Relaxed point defects in AsGaO4 (I-4)

Each is one defect in a periodic cell, named by the atoms that it adds and removes. Nearby atoms may have rearranged, and its site needn't be the most stable one. Unless it was free, the lattice is the bulk crystal's, which may come from another functional.

One interstitial He atom (As8Ga8HeO32), relaxed in r2SCAN with the lattice free:
49
Lattice="-10.238 -0.0018 0.0008 -0.0018 -10.2367 -0.0033 5.1193 5.1217 7.4895" pbc="T T T"
As -0.007 -10.194 0.02
As -5.099 -5.177 0.016
As -10.186 -5.105 0.003
He -2.545 -2.573 0.042
As -5.156 -0.032 0.012
O -9.467 -8.98 0.887
O -5.88 -6.389 0.885
O -9.453 -3.876 0.891
O -5.893 -1.258 0.902
O -4.389 -9.11 0.956
O -0.719 -6.258 0.953
O -4.383 -4.013 0.993
O -0.723 -1.119 1.002
Ga -5.13 -7.722 1.891
Ga 0.019 -7.645 1.891
Ga -5.13 -2.602 1.884
Ga 0.024 -2.537 1.882
O -3.759 -6.95 2.828
O -1.355 -3.319 2.801
O -3.748 -1.82 2.799
O 1.387 -1.795 2.849
O -1.351 1.82 2.83
O 1.378 -6.919 2.878
O -6.49 -3.35 2.851
O -6.487 1.786 2.878
As -2.552 -2.569 3.719
As 2.566 -2.572 3.763
As -2.554 2.552 3.752
As 2.565 2.55 3.797
O -3.313 -3.755 4.638
O -1.792 -1.379 4.636
O -6.921 -6.498 4.717
O -1.822 -6.484 4.673
O 1.79 -3.754 4.675
O -6.897 -1.393 4.678
O -3.289 1.348 4.671
O 1.81 1.353 4.71
Ga -2.584 -5.116 5.621
Ga 2.54 -5.116 5.638
Ga -2.521 -0.018 5.617
Ga 2.591 -0.024 5.634
O 4.003 0.731 6.516
O 1.134 4.371 6.533
O -1.244 -4.368 6.617
O 3.885 -4.346 6.612
O -3.858 -0.765 6.62
O 1.248 -0.787 6.615
O -1.136 0.719 6.559
O -3.965 4.386 6.571
